Relaxed point defects in PCuAg2S4 (I-42m)

Each is one defect in a periodic cell, named by the atoms that it adds and removes. Nearby atoms may have rearranged, and its site needn't be the most stable one. Unless it was free, the lattice is the bulk crystal's, which may come from another functional.

P in place of one Cu atom (Ag16Cu7P9S32, charge +2), loosely relaxed in r2SCAN:
64
Lattice="0 10.4119 0 10.4119 0 0 2.603 2.603 -11.7895" pbc="T T T"
Ag 2.68 5.217 -11.764
Ag 7.824 5.283 -11.786
Ag 5.267 7.763 -11.765
Ag 10.241 7.822 -11.781
Ag 12.936 10.444 -11.773
Ag 10.395 12.916 -11.761
Ag 5.208 2.719 -11.745
S 11.784 3.824 -10.098
S 11.78 8.956 -10.058
S 3.812 11.807 -10.098
S 6.648 3.868 -10.013
S 3.839 6.623 -10.018
S 9.007 6.589 -9.961
S 6.609 9.024 -10.007
S 8.954 11.775 -10.01
P 2.588 2.604 -8.931
Cu 10.382 10.342 -8.882
Cu 5.187 10.415 -8.854
P 7.798 2.605 -8.817
Cu 5.242 5.237 -8.844
Cu 10.426 5.176 -8.8
P 2.596 7.802 -8.841
P 7.796 7.816 -8.804
S 11.805 11.819 -7.754
S 3.78 3.793 -7.742
S 9.058 3.72 -7.6
S 11.897 6.548 -7.62
S 6.593 6.652 -7.591
S 8.989 9 -7.597
S 3.722 9.068 -7.645
S 6.527 11.89 -7.627
Ag 7.781 5.137 -6.002
Ag 10.523 7.82 -5.997
Ag 5.155 7.923 -5.966
Ag 7.708 10.433 -5.981
Ag 10.601 2.496 -5.86
Ag 5.12 2.785 -5.883
Ag 2.729 5.044 -5.855
Ag 2.4 10.474 -5.903
S 9.418 6.196 -4.259
S 9.153 1.159 -4.225
S 6.466 4.05 -4.191
S 4.034 6.477 -4.204
S 1.168 9.152 -4.175
S 6.232 9.389 -4.187
S 3.775 1.425 -3.991
S 1.438 3.779 -3.967
Cu 7.919 7.749 -3.159
P 5.345 5.372 -3.055
Cu 7.842 2.62 -2.996
Cu 2.621 7.821 -2.958
P 10.253 10.28 -3.048
P 10.42 5.202 -2.789
P 5.188 10.435 -2.786
P 2.596 2.56 -2.542
S 6.546 6.555 -1.872
S 1.019 1.044 -1.794
S 4.167 4.19 -1.818
S 9.08 9.099 -1.84
S 6.417 1.241 -1.709
S 9.202 3.999 -1.686
S 1.217 6.415 -1.687
S 3.979 9.23 -1.672
Ag 5.279 7.69 -0.005
